Relaxed structures from a DFT study of the reaction O-H* + HfBr4 → O-HfBr3* + HBr (first ligand exchange) on hydroxylated α-Al2O3(0001), with 15.3 bridging OH per nm²

They can include metastable forms and reference structures, such as a clean host or a free molecule. Learned potentials proposed many of the starting structures, and made any amorphous part.

A slab (Al49Br4H21HfO84), relaxed in r2SCAN+rVV10 with the first 35 atoms held:
159
Lattice="12.5758 0 0 -6.2879 10.891 0 0 0 25" pbc="T T F"
Al 0.001 0 6
Al 8.085 1.556 6
Al 3.594 3.112 6
Al -0.897 4.668 6
Al 7.187 6.224 6
Al 2.696 7.78 6
Al -1.796 9.335 6
O 11.002 0.59 6.137
O 1.299 1.069 6.137
O 3.871 1.453 6.137
O 6.511 2.146 6.137
O 9.383 2.625 6.137
O -0.621 3.009 6.137
O 2.019 3.702 6.137
O 4.892 4.181 6.137
O 7.464 4.565 6.137
O -2.472 5.258 6.137
O 0.401 5.737 6.137
O 2.972 6.121 6.137
O 5.612 6.814 6.137
O -4.091 7.293 6.137
O -1.519 7.677 6.137
O 1.121 8.369 6.137
O 3.994 8.848 6.137
O 6.565 9.233 6.137
O -3.37 9.925 6.137
O -0.498 10.404 6.137
O 2.074 10.789 6.137
Al 5.391 1.038 7.002
Al 0.899 2.594 7.002
Al 8.984 4.149 7.002
Al 4.492 5.705 7.002
Al 0.001 7.261 7.002
Al -4.491 8.817 7.002
Al 3.594 10.373 7.002
Al 2.695 0.516 7.282
Al 10.778 2.072 7.281
Al 6.291 3.63 7.282
Al 1.797 5.188 7.275
Al -2.697 6.745 7.28
Al 5.393 8.299 7.283
Al 0.898 9.857 7.283
O 4.277 0.068 8.282
O 6.79 0.561 8.281
O 9.599 0.933 8.283
O -0.217 1.619 8.284
O 2.295 2.114 8.275
O 5.109 2.491 8.278
O 7.87 3.177 8.284
O 10.381 3.666 8.275
O 0.613 4.043 8.278
O 3.377 4.731 8.279
O 5.892 5.225 8.28
O 8.7 5.599 8.279
O -1.116 6.29 8.273
O 1.399 6.783 8.278
O 4.208 7.155 8.274
O 6.973 7.845 8.279
O -3.091 8.34 8.276
O -0.285 8.712 8.282
O 2.475 9.404 8.28
O 4.992 9.895 8.281
O -4.775 10.267 8.277
Al 3.601 3.104 9.135
Al -0.908 4.665 9.128
Al 2.698 7.789 9.145
Al 8.087 1.555 9.162
Al 7.194 6.226 9.157
Al -1.802 9.338 9.161
Al 6.292 10.882 9.159
Al 5.394 1.034 9.621
Al 0.887 2.569 9.601
Al 8.973 4.147 9.62
Al 4.512 5.709 9.6
Al -0.017 7.281 9.603
Al -4.487 8.817 9.619
Al 3.594 10.379 9.623
O 0.204 5.627 10.437
O 2.971 6.341 10.441
O 8.363 0.124 10.472
O 11.189 0.481 10.485
O 1.115 0.953 10.461
O 3.864 1.681 10.455
O 6.69 2.041 10.474
O 9.201 2.521 10.477
O -0.618 3.227 10.471
O 2.202 3.593 10.45
O 4.69 4.086 10.48
O 7.458 4.789 10.473
O -2.286 5.147 10.459
O 5.806 6.706 10.451
O 8.307 7.185 10.47
O -1.529 7.898 10.46
O 1.306 8.239 10.482
O 3.806 8.737 10.455
O 6.565 9.453 10.467
O -3.183 9.814 10.471
O -0.676 10.292 10.468
Al 1.792 5.201 11.22
Al 2.697 0.516 11.41
Al 10.766 2.06 11.428
Al 6.292 3.635 11.429
Al -2.692 6.743 11.408
Al 5.393 8.291 11.4
Al 0.91 9.86 11.413
Al 12.568 -0.001 11.734
Al 8.054 1.581 11.738
Al 3.595 3.115 11.698
Al -0.929 4.653 11.683
Al 7.163 6.244 11.728
Al 2.693 7.798 11.727
Al -1.796 9.35 11.737
O -1.256 6.188 12.532
O 4.22 7.299 12.51
O 6.924 0.449 12.601
O 9.582 1.118 12.61
O -0.38 1.555 12.564
O 2.421 2.052 12.567
O 5.099 2.686 12.577
O 7.658 3.105 12.631
H 0.829 3.263 12.573
O -2.009 3.552 12.62
O 0.706 4.243 12.586
O 3.136 4.713 12.633
O 6.004 5.133 12.59
O 8.7 5.774 12.589
O 1.545 6.58 12.641
O 6.766 7.764 12.619
O -2.925 8.218 12.615
O -0.246 8.867 12.562
O 2.268 9.298 12.621
O 5.134 9.77 12.604
O -4.758 10.444 12.585
O -2.223 10.877 12.617
H 4.81 0.605 12.688
H 8.397 3.734 12.677
H 3.917 5.316 12.654
H 0.652 6.99 12.655
H 7.509 8.388 12.654
H 3.029 9.896 12.711
H 7.219 0.199 13.479
H 9.665 1.427 13.514
H -0.392 1.691 13.519
H 2.675 1.907 13.49
H 5.155 2.869 13.52
H -1.699 3.432 13.531
H 6.232 4.916 13.497
H 8.782 6.033 13.508
H -1.264 6.256 13.497
H 4.311 7.363 13.471
H -2.65 8.062 13.521
H -0.085 8.978 13.502
H 5.424 9.463 13.467
H -4.564 10.668 13.496
Hf 1.74 5.055 14.361
Br -0.049 3.287 15.379
Br 3.355 3.254 15.427
Br -0.057 6.722 15.389
Br 3.42 6.698 15.474

A slab (Al49Br4H21HfO84), relaxed in r2SCAN+rVV10 with the first 35 atoms held:
159
Lattice="12.5758 0 0 -6.2879 10.891 0 0 0 25" pbc="T T F"
Al 0.001 0 6
Al 8.085 1.556 6
Al 3.594 3.112 6
Al -0.897 4.668 6
Al 7.187 6.224 6
Al 2.696 7.78 6
Al -1.796 9.335 6
O 11.002 0.59 6.137
O 1.299 1.069 6.137
O 3.871 1.453 6.137
O 6.511 2.146 6.137
O 9.383 2.625 6.137
O -0.621 3.009 6.137
O 2.019 3.702 6.137
O 4.892 4.181 6.137
O 7.464 4.565 6.137
O -2.472 5.258 6.137
O 0.401 5.737 6.137
O 2.972 6.121 6.137
O 5.612 6.814 6.137
O -4.091 7.293 6.137
O -1.519 7.677 6.137
O 1.121 8.369 6.137
O 3.994 8.848 6.137
O 6.565 9.233 6.137
O -3.37 9.925 6.137
O -0.498 10.404 6.137
O 2.074 10.788 6.137
Al 5.39 1.038 7.002
Al 0.899 2.594 7.002
Al 8.984 4.149 7.002
Al 4.492 5.705 7.002
Al 0.001 7.261 7.002
Al -4.49 8.817 7.002
Al 3.594 10.373 7.002
Al 2.693 0.52 7.276
Al 10.78 2.075 7.282
Al 6.29 3.633 7.278
Al 1.796 5.187 7.285
Al -2.694 6.74 7.28
Al 5.392 8.297 7.283
Al 0.9 9.854 7.28
O 4.266 0.069 8.265
O 6.789 0.559 8.274
O 9.595 0.928 8.28
O -0.215 1.62 8.276
O 2.296 2.117 8.274
O 5.102 2.491 8.276
O 7.869 3.176 8.276
O 10.384 3.669 8.278
O 0.615 4.048 8.277
O 3.377 4.739 8.28
O 5.891 5.224 8.274
O 8.702 5.597 8.277
O -1.112 6.29 8.279
O 1.398 6.796 8.298
O 4.212 7.163 8.291
O 6.974 7.84 8.277
O -3.094 8.335 8.27
O -0.276 8.714 8.29
O 2.481 9.393 8.294
O 4.988 9.886 8.286
O -4.776 10.265 8.273
Al 8.084 1.559 9.147
Al -1.812 9.336 9.133
Al -6.284 10.888 9.149
Al 3.586 3.118 9.15
Al -0.895 4.667 9.155
Al 7.191 6.214 9.15
Al 2.708 7.776 9.177
Al 5.371 1.066 9.588
Al 0.897 2.592 9.611
Al 8.988 4.142 9.614
Al 4.496 5.703 9.619
Al 0.001 7.26 9.621
Al -4.499 8.805 9.61
Al 3.599 10.371 9.619
O -0.736 10.315 10.408
O 8.355 0.088 10.464
O 11.197 0.476 10.455
O 1.116 0.958 10.457
O 3.862 1.677 10.456
O 6.702 2.021 10.457
O 9.202 2.502 10.458
O -0.617 3.233 10.46
O 2.205 3.59 10.459
O 4.713 4.068 10.464
O 7.469 4.773 10.463
O -2.281 5.14 10.466
O 0.22 5.636 10.468
O 2.966 6.351 10.461
O 5.816 6.694 10.452
O 8.31 7.176 10.463
O -1.523 7.9 10.454
O 1.332 8.294 10.539
O 3.785 8.764 10.542
O 6.564 9.447 10.456
O -3.198 9.803 10.46
Al 0.785 9.896 11.255
Al 2.69 0.512 11.385
Al 10.798 2.07 11.391
Al 6.301 3.609 11.391
Al 1.803 5.182 11.393
Al -2.687 6.729 11.393
Al 5.421 8.283 11.398
Al 12.559 0.014 11.719
Al 8.102 1.556 11.729
Al 3.577 3.122 11.718
Al -0.913 4.681 11.733
Al 7.178 6.224 11.722
Al -1.841 9.339 11.71
Al 2.708 7.779 11.793
O 7.013 0.361 12.524
O 9.641 1.081 12.532
O 4.282 7.259 12.505
O -0.247 8.898 12.496
H 4.791 0.63 12.62
O -0.407 1.538 12.613
O 2.444 1.994 12.596
H 0.348 2.148 12.648
O 5.118 2.625 12.567
O 7.664 3.062 12.629
O -2.046 3.55 12.599
O 0.63 4.213 12.566
O 3.175 4.639 12.61
O 6.053 5.088 12.607
H 3.927 5.254 12.643
O 8.718 5.753 12.566
O -1.313 6.208 12.623
O 1.553 6.664 12.613
O 6.786 7.746 12.622
O -2.936 8.214 12.614
O 5.155 9.76 12.592
O -4.765 10.427 12.561
O -2.215 10.869 12.603
H 8.42 3.672 12.676
H -0.556 6.817 12.651
H 7.542 8.355 12.661
H 3.248 9.794 13.003
O 2.545 9.147 13.258
H 4.49 7.274 13.44
H -0.158 9.182 13.414
H 6.967 0.21 13.471
H 9.841 1.193 13.464
H 2.787 1.736 13.454
H 5.269 2.898 13.473
H -1.716 3.266 13.455
H 0.806 4.429 13.482
H 6.423 4.824 13.453
H 8.884 5.988 13.479
H 1.895 6.382 13.471
H -2.564 7.949 13.459
H 5.502 9.521 13.456
H -4.607 10.656 13.477
Hf 2.488 9.128 15.428
Br 3.138 6.68 15.487
Br 0.096 9.998 15.494
Br 4.295 10.86 15.52
Br 2.41 9.067 17.95

A slab (Al49Br3H20HfO84), relaxed in r2SCAN+rVV10 with the first 35 atoms held:
157
Lattice="12.5758 0 0 -6.2879 10.891 0 0 0 25" pbc="T T F"
Al 0.001 0 6
Al 8.085 1.556 6
Al 3.594 3.112 6
Al -0.897 4.668 6
Al 7.187 6.224 6
Al 2.696 7.78 6
Al -1.796 9.335 6
O 11.002 0.59 6.137
O 1.299 1.069 6.137
O 3.871 1.453 6.137
O 6.511 2.146 6.137
O 9.383 2.625 6.137
O -0.621 3.009 6.137
O 2.019 3.702 6.137
O 4.892 4.181 6.137
O 7.464 4.565 6.137
O -2.472 5.258 6.137
O 0.401 5.737 6.137
O 2.972 6.121 6.137
O 5.612 6.814 6.137
O -4.091 7.293 6.137
O -1.519 7.677 6.137
O 1.121 8.369 6.137
O 3.994 8.848 6.137
O 6.565 9.233 6.137
O -3.37 9.925 6.137
O -0.498 10.404 6.137
O 2.074 10.789 6.137
Al 5.391 1.038 7.002
Al 0.899 2.594 7.002
Al 8.984 4.149 7.002
Al 4.492 5.705 7.002
Al 0.001 7.261 7.002
Al -4.491 8.817 7.002
Al 3.594 10.373 7.002
Al 2.695 0.516 7.281
Al 10.779 2.073 7.281
Al 6.292 3.63 7.281
Al 1.796 5.187 7.277
Al -2.695 6.744 7.281
Al 5.392 8.299 7.282
Al 0.899 9.857 7.281
O 4.277 0.068 8.28
O 6.79 0.562 8.279
O 9.599 0.934 8.278
O -0.214 1.62 8.281
O 2.298 2.115 8.276
O 5.11 2.492 8.279
O 7.87 3.177 8.283
O 10.383 3.668 8.278
O 0.614 4.045 8.28
O 3.377 4.732 8.281
O 5.889 5.223 8.28
O 8.7 5.598 8.28
O -1.117 6.291 8.276
O 1.399 6.785 8.278
O 4.205 7.153 8.279
O 6.972 7.843 8.278
O -3.092 8.339 8.275
O -0.285 8.714 8.28
O 2.476 9.403 8.28
O 4.992 9.893 8.277
O -4.774 10.266 8.276
Al 3.601 3.105 9.136
Al -0.907 4.667 9.145
Al 2.695 7.787 9.148
Al 8.09 1.557 9.158
Al 7.19 6.223 9.153
Al -1.802 9.339 9.155
Al -6.284 10.883 9.157
Al 5.396 1.036 9.617
Al 0.893 2.573 9.606
Al 8.981 4.15 9.621
Al 4.5 5.709 9.607
Al -0.014 7.283 9.601
Al -4.49 8.814 9.616
Al 3.596 10.377 9.615
O 0.203 5.641 10.438
O 8.365 0.129 10.462
O 11.19 0.478 10.468
O 1.118 0.951 10.459
O 3.868 1.676 10.456
O 6.695 2.041 10.474
O 9.206 2.524 10.475
O -0.605 3.231 10.473
O 2.205 3.594 10.455
O 4.69 4.081 10.484
O 7.459 4.788 10.471
O -2.28 5.137 10.472
O 2.959 6.335 10.463
O 5.802 6.704 10.453
O 8.305 7.181 10.466
O -1.526 7.901 10.461
O 1.305 8.252 10.478
O 3.809 8.735 10.454
O 6.566 9.451 10.464
O -3.181 9.81 10.465
O -0.675 10.296 10.467
Al 1.763 5.186 11.247
Al 2.701 0.501 11.404
Al 10.79 2.067 11.407
Al 6.292 3.633 11.414
Al -2.694 6.733 11.398
Al 5.398 8.295 11.402
Al 0.914 9.87 11.396
Al 12.559 0.008 11.732
Al 8.071 1.589 11.734
Al 3.58 3.103 11.697
Al -0.88 4.656 11.727
Al 7.16 6.244 11.721
Al 2.704 7.819 11.728
Al -1.795 9.34 11.726
O 2.423 2.016 12.546
O -1.278 6.22 12.529
O 4.224 7.312 12.523
O 6.938 0.457 12.607
O 9.609 1.111 12.576
O -0.412 1.531 12.624
O 5.095 2.678 12.577
O 7.654 3.105 12.634
O -1.993 3.549 12.638
O 0.679 4.349 12.643
O 5.999 5.13 12.586
O 8.689 5.769 12.593
O 6.768 7.763 12.619
O -2.94 8.222 12.603
O -0.242 8.873 12.576
O 2.283 9.334 12.61
O 5.128 9.777 12.59
O -4.764 10.438 12.578
O -2.214 10.861 12.619
H 4.816 0.593 12.672
H 0.357 2.121 12.68
H 8.388 3.739 12.69
O 3.16 4.691 12.65
H 3.95 5.281 12.673
O 1.563 6.694 12.677
H 0.662 7.089 12.655
H 7.511 8.388 12.65
H 3.041 9.941 12.661
H 7.293 0.191 13.459
H 9.779 1.337 13.49
H 2.575 1.867 13.485
H 5.258 2.834 13.508
H -1.608 3.263 13.471
H 6.253 4.925 13.489
H 8.76 6.061 13.503
H -1.354 6.209 13.49
H 4.342 7.346 13.479
H -2.662 8.063 13.507
H -0.108 9.127 13.491
H 5.41 9.502 13.465
H -4.604 10.676 13.492
Hf 1.655 5.05 14.2
Br -0.245 6.165 15.539
Br 3.611 6.227 15.475
Br 1.788 2.895 15.57

A slab (Al49Br3H20HfO84), relaxed in r2SCAN+rVV10 with the first 35 atoms held:
157
Lattice="12.5758 0 0 -6.2879 10.891 0 0 0 25" pbc="T T F"
Al 0.001 0 6
Al 8.085 1.556 6
Al 3.594 3.112 6
Al -0.897 4.668 6
Al 7.187 6.224 6
Al 2.696 7.78 6
Al -1.796 9.335 6
O 11.002 0.59 6.137
O 1.299 1.069 6.137
O 3.871 1.453 6.137
O 6.511 2.146 6.137
O 9.383 2.625 6.137
O -0.621 3.009 6.137
O 2.019 3.702 6.137
O 4.892 4.181 6.137
O 7.464 4.565 6.137
O -2.472 5.258 6.137
O 0.401 5.737 6.137
O 2.972 6.121 6.137
O 5.612 6.814 6.137
O -4.091 7.293 6.137
O -1.519 7.677 6.137
O 1.121 8.369 6.137
O 3.994 8.848 6.137
O 6.565 9.233 6.137
O -3.37 9.925 6.137
O -0.498 10.404 6.137
O 2.074 10.789 6.137
Al 5.391 1.038 7.002
Al 0.899 2.594 7.002
Al 8.984 4.149 7.002
Al 4.492 5.705 7.002
Al 0.001 7.261 7.002
Al -4.491 8.817 7.002
Al 3.594 10.373 7.002
Al 2.695 0.517 7.281
Al 10.78 2.075 7.282
Al 6.291 3.63 7.281
Al 1.795 5.187 7.278
Al -2.696 6.742 7.281
Al 5.393 8.3 7.281
Al 0.9 9.857 7.28
O 4.28 0.066 8.284
O 6.789 0.559 8.282
O 9.599 0.933 8.278
O -0.214 1.623 8.282
O 2.298 2.116 8.275
O 5.109 2.489 8.279
O 7.868 3.175 8.282
O 10.382 3.666 8.277
O 0.613 4.049 8.283
O 3.376 4.733 8.281
O 5.887 5.223 8.278
O 8.698 5.597 8.278
O -1.115 6.292 8.279
O 1.4 6.786 8.279
O 4.205 7.154 8.277
O 6.971 7.845 8.274
O -3.09 8.338 8.276
O -0.283 8.715 8.283
O 2.476 9.403 8.28
O 4.994 9.896 8.277
O -4.772 10.268 8.275
Al 3.6 3.105 9.136
Al 2.697 7.787 9.144
Al 8.089 1.556 9.158
Al -0.912 4.666 9.156
Al 7.188 6.222 9.152
Al -1.802 9.336 9.154
Al -6.281 10.888 9.158
Al 5.394 1.031 9.619
Al 0.89 2.58 9.609
Al 8.976 4.146 9.621
Al 4.502 5.707 9.606
Al -0.012 7.283 9.6
Al -4.491 8.816 9.611
Al 3.603 10.383 9.613
O 5.802 6.707 10.447
O 3.821 8.739 10.448
O 8.367 0.125 10.46
O 11.193 0.486 10.468
O 1.12 0.957 10.459
O 3.867 1.672 10.459
O 6.692 2.032 10.476
O 9.202 2.521 10.475
O -0.6 3.245 10.482
O 2.205 3.596 10.453
O 4.689 4.077 10.479
O 7.448 4.782 10.463
O -2.282 5.133 10.462
O 0.204 5.659 10.456
O 2.963 6.339 10.463
O 8.295 7.179 10.452
O -1.524 7.898 10.468
O 1.309 8.25 10.485
O 6.572 9.459 10.46
O -3.18 9.811 10.462
O -0.671 10.286 10.479
Al 1.766 5.187 11.252
Al 2.7 0.503 11.407
Al 10.792 2.081 11.412
Al 6.288 3.627 11.413
Al -2.724 6.719 11.376
Al 5.421 8.305 11.399
Al 0.924 9.86 11.384
Al 12.561 0.022 11.733
Al 8.068 1.582 11.735
Al 3.577 3.104 11.697
Al 7.146 6.238 11.726
Al 2.751 7.822 11.716
Al -1.81 9.335 11.723
Al -0.881 4.689 11.755
O 4.262 7.324 12.517
O 6.937 0.428 12.607
O 9.606 1.111 12.578
O -0.416 1.539 12.626
O 2.423 2.02 12.551
O 5.091 2.672 12.579
O 7.646 3.095 12.631
O -2 3.558 12.627
O 0.686 4.402 12.65
O 3.157 4.696 12.629
O 5.983 5.124 12.578
O 8.672 5.742 12.551
O -1.413 6.187 12.601
O 6.779 7.767 12.613
O -2.966 8.222 12.581
H 7.542 8.368 12.647
O -0.256 8.809 12.615
O 2.288 9.33 12.6
O 5.135 9.785 12.586
O -4.762 10.446 12.575
O -2.208 10.854 12.623
H 4.816 0.594 12.674
H 0.347 2.134 12.696
H 8.377 3.734 12.676
H 3.959 5.268 12.659
O 1.644 6.733 12.723
H 3.033 9.952 12.662
H 0.86 7.308 12.811
H -0.841 6.915 12.85
H 7.307 0.174 13.457
H 9.78 1.337 13.491
H 2.555 1.877 13.494
H 5.252 2.852 13.506
H -1.646 3.306 13.484
H 6.204 4.947 13.496
H 8.888 5.919 13.466
H 4.389 7.318 13.472
H -2.728 7.998 13.483
H -0.157 9.156 13.506
H 5.418 9.507 13.46
H -4.601 10.668 13.493
Hf 1.681 5.076 14.222
Br 3.819 5.986 15.439
Br 0 6.444 15.545
Br 1.586 2.904 15.565

A slab (Al49Br3H20HfO84), relaxed in r2SCAN+rVV10 with the first 35 atoms held:
157
Lattice="12.5758 0 0 -6.2879 10.891 0 0 0 25" pbc="T T F"
Al 0.001 0 6
Al 8.085 1.556 6
Al 3.594 3.112 6
Al -0.897 4.668 6
Al 7.187 6.224 6
Al 2.696 7.78 6
Al -1.796 9.335 6
O 11.002 0.59 6.137
O 1.299 1.069 6.137
O 3.871 1.453 6.137
O 6.511 2.146 6.137
O 9.383 2.625 6.137
O -0.621 3.009 6.137
O 2.019 3.702 6.137
O 4.892 4.181 6.137
O 7.464 4.565 6.137
O -2.472 5.258 6.137
O 0.401 5.737 6.137
O 2.972 6.121 6.137
O 5.612 6.814 6.137
O -4.091 7.293 6.137
O -1.519 7.677 6.137
O 1.121 8.369 6.137
O 3.994 8.848 6.137
O 6.565 9.233 6.137
O -3.37 9.925 6.137
O -0.498 10.404 6.137
O 2.074 10.789 6.137
Al 5.391 1.038 7.002
Al 0.899 2.594 7.002
Al 8.984 4.149 7.002
Al 4.492 5.705 7.002
Al 0.001 7.261 7.002
Al -4.491 8.817 7.002
Al 3.594 10.373 7.002
Al 2.695 0.516 7.282
Al 10.778 2.072 7.282
Al 6.292 3.629 7.28
Al 1.797 5.19 7.276
Al -2.695 6.744 7.28
Al 5.392 8.299 7.281
Al 0.899 9.856 7.282
O 4.273 0.069 8.285
O 6.786 0.559 8.28
O 9.597 0.933 8.281
O -0.216 1.623 8.286
O 2.295 2.118 8.284
O 5.106 2.49 8.281
O 7.871 3.173 8.283
O 10.386 3.664 8.28
O 0.613 4.044 8.283
O 3.378 4.73 8.277
O 5.893 5.221 8.277
O 8.702 5.596 8.277
O -1.115 6.29 8.274
O 1.4 6.784 8.276
O 4.211 7.155 8.271
O 6.974 7.843 8.276
O -3.093 8.341 8.275
O -0.287 8.715 8.278
O 2.477 9.404 8.276
O 4.992 9.896 8.277
O -4.777 10.27 8.279
Al 3.599 3.111 9.139
Al -0.906 4.669 9.139
Al 8.086 1.55 9.161
Al 7.196 6.221 9.152
Al 2.702 7.791 9.15
Al -1.802 9.335 9.16
Al 6.286 10.886 9.156
Al 5.388 1.033 9.62
Al 0.891 2.582 9.607
Al 8.979 4.139 9.618
Al 4.514 5.708 9.595
Al -0.01 7.284 9.603
Al -4.494 8.813 9.613
Al 3.588 10.373 9.621
O 0.208 5.634 10.442
O 2.988 6.344 10.427
O 5.813 6.697 10.445
O 8.354 0.12 10.466
O 11.185 0.478 10.475
O 1.103 0.961 10.474
O 3.852 1.683 10.468
O 6.689 2.035 10.472
O 9.204 2.517 10.479
O -0.598 3.226 10.501
O 2.199 3.614 10.472
O 4.696 4.079 10.478
O 7.461 4.781 10.466
O -2.28 5.132 10.458
O 8.307 7.18 10.461
O -1.53 7.901 10.454
O 1.308 8.25 10.465
O 3.802 8.737 10.454
O 6.559 9.448 10.46
O -3.193 9.812 10.469
O -0.69 10.295 10.473
Al 1.804 5.252 11.245
Al 2.678 0.509 11.395
Al 10.782 2.063 11.423
Al 6.297 3.625 11.408
Al -2.691 6.737 11.387
Al 5.388 8.276 11.389
Al 0.899 9.848 11.406
Al 8.058 1.571 11.739
Al 3.59 3.117 11.702
Al -0.91 4.683 11.708
Al 7.173 6.236 11.724
Al 2.671 7.793 11.746
Al -1.821 9.361 11.741
Al 6.247 10.863 11.73
O 4.233 7.302 12.502
O 4.037 0.005 12.617
O 6.921 0.442 12.601
O 9.594 1.105 12.575
O 2.357 2.076 12.569
O 5.097 2.653 12.576
O 7.651 3.095 12.631
H 1.054 3.396 12.643
O -1.984 3.555 12.627
O 0.712 4.313 12.643
O 6.012 5.118 12.585
O 8.715 5.752 12.56
O -1.302 6.202 12.577
O 1.615 6.599 12.615
H -0.601 6.872 12.63
O 6.77 7.752 12.614
O -2.938 8.214 12.611
O -0.276 8.865 12.556
O 2.261 9.308 12.628
O 5.112 9.741 12.587
O -4.773 10.449 12.569
H 4.791 0.617 12.672
O -0.48 1.444 12.684
H 8.387 3.728 12.672
O 3.21 4.654 12.678
H 4.002 5.238 12.654
H 7.523 8.362 12.655
H 3.023 9.909 12.674
H 0.324 1.894 12.952
H 4.396 7.343 13.449
H 7.23 0.17 13.468
H 9.779 1.286 13.497
H 2.563 1.925 13.502
H 5.252 2.851 13.5
H -1.676 3.338 13.51
H 6.27 4.915 13.487
H 8.888 5.974 13.476
H -2.587 7.956 13.468
H -0.065 8.915 13.49
H 5.398 9.469 13.462
H -4.573 10.592 13.494
Hf 1.76 5.482 14.221
Br 1.545 3.182 15.468
Br 3.826 6.255 15.512
Br 0.036 6.755 15.573

A slab (Al49Br3H20HfO84), relaxed in r2SCAN+rVV10 with the first 35 atoms held:
157
Lattice="12.5758 0 0 -6.2879 10.891 0 0 0 25" pbc="T T F"
Al 0.001 0 6
Al 8.085 1.556 6
Al 3.594 3.112 6
Al -0.897 4.668 6
Al 7.187 6.224 6
Al 2.696 7.78 6
Al -1.796 9.335 6
O 11.002 0.59 6.137
O 1.299 1.069 6.137
O 3.871 1.453 6.137
O 6.511 2.146 6.137
O 9.383 2.625 6.137
O -0.621 3.009 6.137
O 2.019 3.702 6.137
O 4.892 4.181 6.137
O 7.464 4.565 6.137
O -2.472 5.258 6.137
O 0.401 5.737 6.137
O 2.972 6.121 6.137
O 5.612 6.814 6.137
O -4.091 7.293 6.137
O -1.519 7.677 6.137
O 1.121 8.369 6.137
O 3.994 8.848 6.137
O 6.565 9.233 6.137
O -3.37 9.925 6.137
O -0.498 10.404 6.137
O 2.074 10.788 6.137
Al 5.39 1.038 7.002
Al 0.899 2.594 7.002
Al 8.984 4.149 7.002
Al 4.492 5.705 7.002
Al 0.001 7.261 7.002
Al -4.49 8.817 7.002
Al 3.594 10.373 7.002
Al 2.695 0.517 7.281
Al 10.779 2.075 7.282
Al 6.291 3.63 7.281
Al 1.795 5.187 7.278
Al -2.696 6.742 7.281
Al 5.393 8.3 7.281
Al 0.899 9.857 7.28
O 4.279 0.066 8.284
O 6.789 0.559 8.282
O 9.599 0.933 8.278
O -0.214 1.623 8.282
O 2.298 2.116 8.275
O 5.109 2.489 8.279
O 7.868 3.175 8.283
O 10.382 3.666 8.277
O 0.613 4.049 8.284
O 3.376 4.733 8.282
O 5.887 5.223 8.278
O 8.698 5.597 8.278
O -1.115 6.292 8.279
O 1.4 6.786 8.28
O 4.205 7.154 8.277
O 6.971 7.845 8.275
O -3.09 8.338 8.276
O -0.284 8.715 8.283
O 2.476 9.403 8.28
O 4.994 9.897 8.277
O -4.772 10.268 8.275
Al 3.6 3.105 9.136
Al 2.697 7.787 9.144
Al 8.089 1.556 9.158
Al -0.912 4.666 9.156
Al 7.188 6.222 9.152
Al -1.803 9.336 9.154
Al -6.281 10.888 9.158
Al 5.394 1.032 9.619
Al 0.89 2.58 9.609
Al 8.975 4.146 9.622
Al 4.501 5.707 9.607
Al -0.012 7.283 9.601
Al -4.492 8.816 9.611
Al 3.603 10.383 9.614
O 5.802 6.707 10.448
O 3.821 8.739 10.448
O 8.367 0.125 10.461
O 11.192 0.486 10.468
O 1.12 0.957 10.459
O 3.867 1.673 10.46
O 6.692 2.032 10.476
O 9.202 2.521 10.475
O -0.6 3.245 10.482
O 2.205 3.596 10.453
O 4.689 4.077 10.48
O 7.448 4.782 10.464
O -2.282 5.133 10.462
O 0.204 5.659 10.456
O 2.963 6.339 10.463
O 8.295 7.179 10.452
O -1.524 7.898 10.468
O 1.309 8.25 10.486
O 6.572 9.459 10.46
O -3.18 9.811 10.462
O -0.672 10.286 10.48
Al 1.766 5.186 11.252
Al 2.7 0.503 11.408
Al 10.792 2.081 11.412
Al 6.289 3.627 11.414
Al -2.724 6.719 11.377
Al 5.421 8.306 11.399
Al 0.924 9.86 11.384
Al 12.561 0.022 11.733
Al 8.068 1.581 11.735
Al 3.577 3.104 11.697
Al 7.146 6.238 11.726
Al 2.751 7.822 11.716
Al -1.811 9.335 11.723
Al -0.881 4.689 11.755
O 4.262 7.325 12.518
O 6.936 0.428 12.607
O 9.606 1.111 12.578
O -0.416 1.54 12.626
O 2.423 2.02 12.551
O 5.091 2.672 12.579
O 7.646 3.095 12.632
O -2 3.558 12.627
O 0.686 4.402 12.65
O 3.157 4.696 12.63
O 5.983 5.124 12.578
O 8.672 5.742 12.551
O -1.413 6.187 12.601
O 6.78 7.768 12.613
O -2.965 8.222 12.582
H 7.542 8.369 12.646
O -0.256 8.809 12.615
O 2.288 9.33 12.6
O 5.135 9.786 12.587
O -4.762 10.446 12.576
O -2.208 10.854 12.622
H 4.815 0.594 12.674
H 0.347 2.134 12.696
H 8.377 3.733 12.677
H 3.96 5.267 12.66
O 1.645 6.733 12.724
H 3.033 9.952 12.663
H -0.84 6.917 12.845
H 0.861 7.308 12.814
H 7.305 0.175 13.458
H 9.781 1.336 13.492
H 2.556 1.877 13.494
H 5.253 2.851 13.506
H -1.647 3.308 13.485
H 6.203 4.948 13.496
H 8.887 5.92 13.467
H 4.39 7.317 13.473
H -2.726 7.997 13.483
H -0.157 9.156 13.507
H 5.418 9.507 13.461
H -4.601 10.669 13.494
Hf 1.68 5.075 14.223
Br 3.817 5.989 15.44
Br -0.001 6.443 15.543
Br 1.588 2.903 15.564
